Relaxed structures from a DFT study of interstitial C in a stack of amorphous HfO2 between TiN(001) electrodes with 5.2 more O per nm²

They can include metastable forms and reference structures, such as a clean host or a free molecule. Learned potentials proposed many of the starting structures, and made any amorphous part.

A periodic cell (CHf53N65O118Ti65), relaxed in r2SCAN:
302
Lattice="10.79 0 0 0 10.79 0 0.7237 -0.3621 28.615" pbc="T T T"
Ti 10.071 3.115 0.049
N 2.078 10.199 0.025
Ti 4.322 10.657 0.029
N 3.879 1.898 0.128
N 9.661 5.199 0.086
N 2.983 6.058 0.111
N 7.19 6.866 0.117
Ti 2.47 8.146 0.061
N 8.841 9.358 0.112
N 6.328 0.243 0.199
N 10.447 1.075 0.224
N 7.971 2.705 0.223
N 1.343 3.528 0.198
N 5.527 4.388 0.177
N 0.5 7.696 0.166
N 4.746 8.562 0.164
Ti 6.37 0.25 2.229
N 8.404 0.636 2.218
Ti 10.441 1.017 2.241
N 1.762 1.469 2.187
Ti 3.886 1.892 2.229
N 5.923 2.299 2.226
Ti 7.96 2.708 2.223
N 10.059 3.13 2.202
N 3.434 3.964 2.175
Ti 5.519 4.359 2.229
N 7.589 4.791 2.192
N 0.932 5.622 2.194
Ti 2.997 6.042 2.227
N 5.093 6.464 2.183
Ti 7.197 6.88 2.241
N 9.233 7.29 2.198
Ti 0.466 7.726 2.23
N 2.583 8.129 2.167
Ti 4.699 8.544 2.201
N 6.769 8.956 2.195
Ti 8.849 9.366 2.179
Ti 2.115 10.198 2.213
N 4.252 10.608 2.175
Ti 1.362 3.531 2.258
Ti 9.652 5.225 2.253
N 0.089 9.779 2.254
Ti 1.761 1.46 4.317
N 3.848 1.883 4.33
Ti 10.056 3.107 4.323
Ti 3.435 3.947 4.308
N 5.508 4.373 4.317
Ti 7.586 4.799 4.333
N 9.653 5.206 4.332
Ti 0.926 5.622 4.326
N 3.009 6.035 4.31
Ti 5.089 6.457 4.334
N 7.165 6.873 4.32
N 0.516 7.704 4.344
Ti 2.591 8.134 4.318
N 4.673 8.535 4.322
Ti 6.754 8.952 4.338
N 2.173 10.194 4.326
Ti 4.252 10.607 4.296
N 6.337 0.221 4.373
Ti 8.412 0.614 4.36
N 10.476 1.054 4.376
Ti 5.941 2.287 4.379
N 7.996 2.707 4.353
N 1.351 3.543 4.353
Ti 9.234 7.311 4.377
N 8.815 9.363 4.363
Ti 10.876 9.784 4.383
N 8.408 0.657 6.424
Ti 3.834 1.869 6.444
Ti 1.368 3.528 6.434
Ti 5.507 4.339 6.389
N 7.58 4.796 6.444
Ti 9.678 5.16 6.421
Ti 2.982 5.997 6.389
N 5.078 6.44 6.442
Ti 7.169 6.884 6.402
Ti 4.649 8.568 6.437
Ti 2.205 10.231 6.446
N 4.259 10.606 6.438
Ti 10.467 1.091 6.528
N 1.781 1.483 6.468
N 5.93 2.288 6.494
Ti 8.027 2.663 6.505
N 10.076 3.124 6.49
N 3.435 3.948 6.464
N 0.936 5.612 6.476
N 9.244 7.288 6.504
Ti 0.523 7.704 6.451
N 2.586 8.115 6.462
N 6.726 8.937 6.503
N 10.894 9.791 6.528
Ti 6.344 0.217 6.559
Ti 8.791 9.411 6.678
N 2.979 5.99 8.449
N 10.665 1.135 8.541
N 3.836 1.888 8.489
N 7.979 2.837 8.478
N 5.548 4.33 8.499
N 9.645 5.182 8.494
Ti 5.056 6.368 8.54
N 7.146 6.859 8.457
N 4.596 8.498 8.489
N 2.207 10.214 8.498
N 6.173 0.219 8.617
Ti 5.962 2.34 8.612
N 1.396 3.542 8.588
Ti 9.281 7.193 8.598
N 0.542 7.707 8.561
Ti 2.61 8.082 8.619
Ti 7.583 4.835 8.653
Ti 0.994 5.552 8.748
Ti 6.634 8.813 8.73
C 8.737 9.467 8.665
Ti 10.978 9.923 8.695
Ti 1.791 1.575 8.871
Ti 9.936 3.055 8.913
Ti 3.473 3.937 8.863
Ti 4.199 -0.093 9
N 8.153 9.628 9.836
O 4.883 5.976 10.353
O 7.619 4.982 10.524
O 0.696 5.749 10.524
O 9.364 7.277 10.541
O 2.643 7.948 10.51
O 0.292 9.802 10.542
Ti 7.052 0.469 10.568
O 6.018 2.243 10.552
O 3.816 3.625 10.637
O 4.311 0.219 10.733
O 9.845 3.382 10.685
O 6.114 8.269 10.692
O 1.919 1.424 10.762
O 8.615 1.174 10.988
Hf 5.827 4.336 11.332
Hf 0.646 7.832 11.281
Hf 9.594 5.311 11.545
Hf 4.381 7.517 11.577
Hf 7.897 8.381 11.724
Hf 3.763 1.941 11.989
Hf 1.011 0.182 12.13
O 6.911 10.329 12.127
Hf 8.92 2.253 12.602
O 7.257 3.368 12.574
O 9.649 8.961 12.6
O 5.472 6.015 12.719
O 10.836 6.555 12.725
O 1.555 9.093 12.664
O 8.274 6.466 12.766
O 2.956 6.775 12.942
O 2.393 3.388 13.032
O 4.825 3.564 13.025
O 9.922 4.032 13.149
O 4.511 8.896 13.053
O 2.654 0.719 13.178
O 10.761 1.528 13.156
O 5.072 1.129 13.622
O 7.107 8.326 13.701
Hf 3.441 5.078 13.835
Hf 6.003 10.033 13.957
Hf 9.66 7.584 14.082
O 7.848 1.385 14.23
Hf 0.764 3.347 14.212
Hf 2.788 8.617 14.278
Hf 6.34 2.785 14.406
Hf 6.616 6.379 14.422
O 7.297 4.549 14.848
O 1.712 5.003 14.975
O 0.733 7.838 14.964
Hf 3.341 0.961 15.221
O 4.833 5.413 15.238
O 4.375 9.87 15.272
O 1.873 10.166 15.27
O 8.535 6.552 15.525
O 9.237 8.99 15.496
O 1.745 2.162 15.613
O 3.166 7.266 15.702
O 4.778 2.465 15.844
O 10.174 3.401 15.848
O 10.164 0.737 15.863
O 6.846 10.112 15.89
O 6.163 7.471 16.177
Hf 11 9.613 16.293
O 7.392 2.694 16.42
Hf 8.698 4.61 16.405
Hf 8.268 0.78 16.456
Hf 1.365 6.557 16.538
Hf 7.919 8.253 17.047
Hf 4.557 6.469 17.126
O 3.581 0.465 17.206
Hf 11.165 2.067 17.191
O 10.477 5.584 17.189
Hf 5.146 9.882 17.292
O 0.651 8.11 17.547
Hf 5.684 2.773 17.668
O 9.022 9.943 17.723
O 5.798 4.789 17.803
O 0.802 0.118 17.86
O 6.457 0.809 17.894
O 2.73 5.857 17.894
O 4.152 8.3 17.936
O 9.361 1.699 18.128
O 8.184 6.679 18.243
O 8.422 4.321 18.349
O 6.598 8.951 18.479
O 1.774 2.253 18.636
Hf 2.655 0.43 19.043
Hf 9.954 5.913 19.116
O 4.534 2.084 19.216
O 10.699 3.94 19.416
O 4.929 6.425 19.398
O 4.582 10.3 19.449
Hf 10.094 10.508 19.408
O 6.83 2.869 19.631
Hf 6.862 5.453 19.59
O 9.672 8.382 19.842
Hf 8.896 2.865 19.859
Hf 6.301 0.681 19.969
Hf 2.914 6.114 20.015
O 0.916 6.553 20.001
O 1.319 9.918 19.98
O 2.948 4.12 20.146
Hf 5.24 8.367 20.169
O 8.329 0.678 20.329
O 10.603 1.522 20.475
O 7.137 7.287 20.54
Hf 1.288 2.97 20.626
O 8.678 5.072 20.627
O 3.058 8.027 20.777
O 2.679 1.346 20.862
Hf 4.461 3.039 21.016
Hf 0.776 8.331 21.073
O 6.428 9.751 21.236
O 5.672 4.644 21.327
Hf 8.471 8.476 21.571
O 10.148 9.902 21.557
O 5.542 1.446 21.734
O 8.912 2.885 21.967
O 0.581 4.323 22.03
O 2.986 5.917 22.143
O 9.865 7.149 22.107
O 5.221 7.423 22.126
Hf 9.576 0.966 22.353
O 3.883 9.998 22.415
O 3.006 3.003 22.544
Hf 9.432 4.999 22.655
Hf 2.727 0.815 22.869
O 8.137 10.306 22.945
O 0.701 1.4 22.99
Hf 3.482 7.865 23.05
O 1.401 8.367 23.016
Hf 5.824 -0.157 23.123
Hf 5.865 5.629 23.143
O 7.726 5.999 23.18
Hf 2.002 4.738 23.462
O 4.235 1.167 24.198
O 6.41 3.779 24.247
O 10.879 5.743 24.182
O 6.832 1.126 24.387
O 9.284 3.889 24.41
O 3.924 4.509 24.404
O 6.551 9.207 24.445
O 9.441 1.177 24.524
O 1.862 -0.04 24.57
O 2.403 6.61 24.613
O 4.958 6.801 24.562
O 9.646 8.833 24.6
Hf 11.219 7.717 24.747
O 4.001 9.069 24.688
O 1.204 3.352 24.84
Hf 4.867 2.834 25.101
Hf 8.291 10.165 25.11
Hf 11.395 1.456 25.212
Hf 7.916 2.623 25.234
Hf 10.489 4.605 25.949
Hf 5.569 8.267 25.943
Hf 3.659 5.775 26.066
Hf 2.942 9.923 26.108
O 1.216 8.825 26.358
O 6.228 2.517 26.561
O 10.165 6.657 26.565
O 10.229 -0.206 26.733
O 2.251 1.043 26.748
O 8.068 0.974 26.733
O 8.479 4.198 26.733
O 7.493 8.801 26.719
O 10.633 2.665 26.8
O 4.023 3.775 26.764
O 1.682 5.234 26.756
O 5.671 6.243 26.793
O 3.577 7.793 26.82
O 4.932 10.138 26.79
Ti 11.34 9.552 28.034
Ti 9.115 0.382 28.211
Ti 6.708 1.897 28.229
Ti 9.996 6.861 28.364
Ti 8.276 4.422 28.522
Ti 7.512 8.597 28.547
Ti 2.439 1.136 28.588
Ti 4.168 3.564 28.605
Ti 1.667 5.228 28.593
Ti 5.87 6.1 28.588

A periodic cell (Hf53N65O118Ti65), relaxed in r2SCAN:
301
Lattice="10.79 0 0 0 10.79 0 0.7237 -0.3621 28.615" pbc="T T T"
Ti 3.405 3.927 0.009
Ti 0.906 5.588 -0.001
N 2.042 10.197 0.045
N 3.834 1.896 0.147
Ti 10.028 3.117 0.059
N 9.624 5.196 0.108
N 2.946 6.055 0.135
N 7.148 6.866 0.146
Ti 2.436 8.144 0.081
Ti 4.281 10.651 0.053
N 6.29 0.241 0.226
N 10.403 1.07 0.244
N 7.929 2.709 0.237
N 1.303 3.527 0.213
N 5.488 4.384 0.195
N 0.458 7.698 0.19
N 4.704 8.558 0.195
N 8.795 9.345 0.159
N 8.359 0.638 2.24
N 1.715 1.466 2.21
Ti 3.847 1.893 2.249
N 5.88 2.298 2.245
Ti 7.915 2.702 2.25
N 10.015 3.128 2.222
N 3.39 3.962 2.194
Ti 5.472 4.359 2.249
N 7.546 4.792 2.217
N 0.886 5.622 2.217
Ti 2.953 6.037 2.249
N 5.05 6.46 2.206
N 9.188 7.283 2.229
Ti 0.422 7.725 2.245
N 2.537 8.129 2.19
Ti 4.66 8.544 2.233
N 6.719 8.95 2.228
Ti 2.063 10.196 2.24
N 4.206 10.607 2.201
Ti 6.322 0.253 2.257
Ti 10.391 1.02 2.25
Ti 1.32 3.527 2.277
Ti 9.608 5.224 2.273
Ti 7.153 6.871 2.261
Ti 8.803 9.36 2.255
N 10.834 9.778 2.283
Ti 1.714 1.467 4.344
Ti 10.012 3.113 4.349
Ti 3.386 3.941 4.329
N 5.46 4.365 4.346
Ti 0.876 5.616 4.349
N 2.96 6.03 4.333
N 7.117 6.867 4.337
N 4.616 8.532 4.339
N 2.129 10.194 4.345
Ti 4.197 10.612 4.327
N 6.286 0.225 4.397
Ti 8.358 0.647 4.381
N 10.428 1.058 4.395
N 3.798 1.883 4.362
Ti 5.888 2.284 4.397
N 7.945 2.711 4.385
N 1.303 3.544 4.375
Ti 7.542 4.782 4.362
N 9.605 5.205 4.358
Ti 5.042 6.448 4.358
Ti 9.188 7.291 4.408
N 0.465 7.706 4.372
Ti 2.546 8.127 4.351
Ti 6.683 8.955 4.395
N 8.769 9.368 4.395
Ti 10.837 9.796 4.42
Ti 5.456 4.316 6.429
Ti 2.921 5.991 6.414
Ti 7.126 6.869 6.417
Ti 4.592 8.563 6.433
N 8.352 0.646 6.476
N 1.733 1.483 6.493
Ti 3.805 1.869 6.493
N 5.881 2.279 6.542
Ti 7.961 2.661 6.534
N 10.021 3.127 6.521
Ti 1.321 3.522 6.462
N 3.384 3.94 6.485
N 7.535 4.792 6.476
Ti 9.631 5.175 6.468
N 0.877 5.619 6.5
N 5.025 6.43 6.453
N 9.181 7.311 6.544
Ti 0.458 7.719 6.495
N 2.526 8.115 6.488
N 6.676 8.942 6.545
Ti 8.727 9.436 6.473
Ti 2.132 10.231 6.463
N 4.208 10.602 6.477
Ti 6.292 0.232 6.556
Ti 10.406 1.08 6.56
N 10.825 9.798 6.564
N 7.106 6.837 8.448
N 10.611 1.118 8.542
N 3.801 1.887 8.528
N 7.928 2.824 8.535
N 5.498 4.324 8.534
N 9.603 5.181 8.519
N 2.924 5.987 8.464
Ti 4.989 6.347 8.528
N 4.536 8.496 8.533
N 2.139 10.214 8.534
N 1.331 3.544 8.593
N 0.455 7.749 8.588
Ti 2.564 8.096 8.63
N 6.209 0.176 8.714
Ti 7.576 4.85 8.672
Ti 9.164 7.355 8.656
Ti 6.535 8.737 8.695
Ti 10.924 9.911 8.744
Ti 5.924 2.321 8.794
Ti 0.901 5.55 8.752
Ti 1.751 1.551 8.868
Ti 9.897 3.041 8.915
Ti 3.4 3.946 8.888
N 8.555 9.344 9.028
Ti 4.167 10.663 9.032
Ti 7.69 0.023 10.129
O 4.901 6.053 10.361
O 7.612 5.026 10.547
O 0.679 5.749 10.534
O 2.611 7.947 10.524
O 5.747 2.374 10.635
O 9.345 7.202 10.596
O 6.245 8.298 10.594
O 0.303 9.8 10.586
O 4.139 0.159 10.742
O 9.825 3.388 10.707
O 3.686 3.774 10.662
O 8.931 1.094 10.79
O 1.895 1.49 10.751
Hf 5.813 4.416 11.335
Hf 0.639 7.827 11.328
Hf 4.393 7.606 11.543
Hf 9.615 5.274 11.575
Hf 7.916 8.209 11.799
Hf 3.816 1.994 11.895
O 7.229 10.243 11.86
Hf 1.087 0.204 12.125
Hf 8.96 2.192 12.455
O 7.306 3.321 12.506
O 9.689 8.839 12.584
O 5.544 6.124 12.703
O 1.594 9.105 12.687
O 10.89 6.49 12.763
O 8.313 6.399 12.859
O 3.04 6.84 12.934
O 2.43 3.419 13.036
O 4.863 3.648 13.034
O 4.611 9.011 12.956
O 10.771 1.496 13.146
O 2.716 0.767 13.159
O 9.926 3.954 13.153
O 5.141 1.173 13.496
O 7.122 8.34 13.69
Hf 3.454 5.114 13.84
Hf 6.176 10.166 13.837
O 7.811 1.256 14.123
Hf 9.744 7.532 14.131
Hf 0.797 3.326 14.196
Hf 2.905 8.664 14.247
Hf 6.401 2.777 14.331
Hf 6.641 6.383 14.444
O 7.325 4.546 14.825
O 1.737 5.015 14.972
O 0.806 7.852 14.96
Hf 3.411 0.983 15.174
O 4.864 5.433 15.233
O 4.511 9.93 15.18
O 1.967 10.172 15.26
O 9.304 8.978 15.487
O 1.8 2.162 15.602
O 8.567 6.546 15.553
O 3.228 7.299 15.684
O 10.219 0.739 15.835
O 4.858 2.451 15.796
O 6.921 10.111 15.834
O 10.242 3.405 15.854
O 6.213 7.486 16.195
Hf 11.075 9.62 16.268
Hf 8.326 0.757 16.43
O 7.473 2.672 16.356
Hf 8.743 4.588 16.38
Hf 1.423 6.573 16.53
Hf 4.604 6.484 17.124
Hf 7.981 8.25 17.057
O 3.642 0.454 17.169
Hf 0.435 2.068 17.182
O 10.523 5.606 17.172
Hf 5.213 9.887 17.233
O 0.715 8.131 17.535
Hf 5.756 2.777 17.63
O 9.076 9.95 17.704
O 0.863 0.119 17.837
O 5.855 4.794 17.783
O 6.507 0.806 17.852
O 2.779 5.873 17.886
O 4.21 8.32 17.921
O 9.422 1.69 18.12
O 8.473 4.315 18.323
O 8.232 6.686 18.267
O 6.653 8.975 18.463
O 1.817 2.251 18.639
Hf 2.714 0.432 19.014
Hf 10.008 5.889 19.103
O 4.579 2.104 19.169
O 10.747 3.939 19.412
O 4.968 6.433 19.386
O 4.631 10.312 19.431
Hf 10.144 10.524 19.394
O 6.886 2.849 19.588
Hf 6.908 5.47 19.578
Hf 8.943 2.861 19.847
O 9.711 8.423 19.831
Hf 6.351 0.681 19.931
Hf 2.949 6.122 20.012
O 0.952 6.564 19.991
O 1.363 9.935 19.972
O 2.977 4.128 20.128
Hf 5.274 8.379 20.151
O 8.375 0.671 20.317
O 10.642 1.53 20.478
O 7.167 7.298 20.533
Hf 1.334 2.963 20.645
O 8.707 5.062 20.613
O 2.745 1.34 20.849
O 3.092 8.04 20.767
Hf 4.487 3.035 20.984
Hf 0.811 8.347 21.062
O 6.469 9.756 21.215
O 5.699 4.636 21.312
Hf 8.507 8.499 21.55
O 10.195 9.917 21.568
O 5.592 1.455 21.695
O 8.938 2.883 21.958
O 0.593 4.333 22.024
O 3.006 5.927 22.138
O 9.88 7.155 22.09
O 5.245 7.421 22.118
Hf 9.607 0.968 22.357
O 3.936 9.998 22.433
O 3.001 3.02 22.507
Hf 9.441 4.993 22.652
Hf 2.76 0.815 22.867
O 8.155 10.306 22.942
O 0.733 1.427 22.981
O 1.422 8.374 23.011
Hf 5.882 -0.128 23.089
Hf 5.871 5.628 23.133
Hf 3.509 7.873 23.051
O 7.734 5.981 23.17
Hf 2.01 4.75 23.453
O 4.271 1.205 24.163
O 10.867 5.752 24.186
O 6.417 3.786 24.268
O 6.875 1.134 24.379
O 9.292 3.879 24.414
O 3.924 4.512 24.404
O 9.472 1.166 24.535
O 6.526 9.243 24.462
O 1.883 -0.013 24.573
O 2.397 6.601 24.611
O 4.96 6.806 24.557
O 9.634 8.824 24.598
Hf 11.218 7.725 24.733
O 3.95 9.05 24.718
O 1.221 3.377 24.846
Hf 4.869 2.854 25.115
Hf 8.294 10.169 25.128
Hf 11.418 1.494 25.205
Hf 7.925 2.622 25.257
Hf 5.541 8.275 25.942
Hf 10.475 4.623 25.958
Hf 3.636 5.775 26.076
Hf 2.906 9.915 26.136
O 1.185 8.821 26.363
O 6.219 2.512 26.575
O 10.134 6.66 26.585
O 8.054 0.966 26.745
O 8.462 4.214 26.743
O 7.465 8.798 26.739
O 10.166 -0.263 26.773
O 2.211 1.042 26.766
O 10.611 2.671 26.8
O 4.001 3.78 26.777
O 1.657 5.245 26.774
O 5.638 6.251 26.81
O 3.548 7.784 26.843
O 4.896 10.133 26.811
Ti 11.287 9.536 28.056
Ti 9.067 0.37 28.244
Ti 6.669 1.899 28.254
Ti 9.954 6.86 28.383
Ti 8.238 4.418 28.533
Ti 2.404 1.135 28.607
Ti 5.828 6.105 28.609
Ti 7.478 8.594 28.562
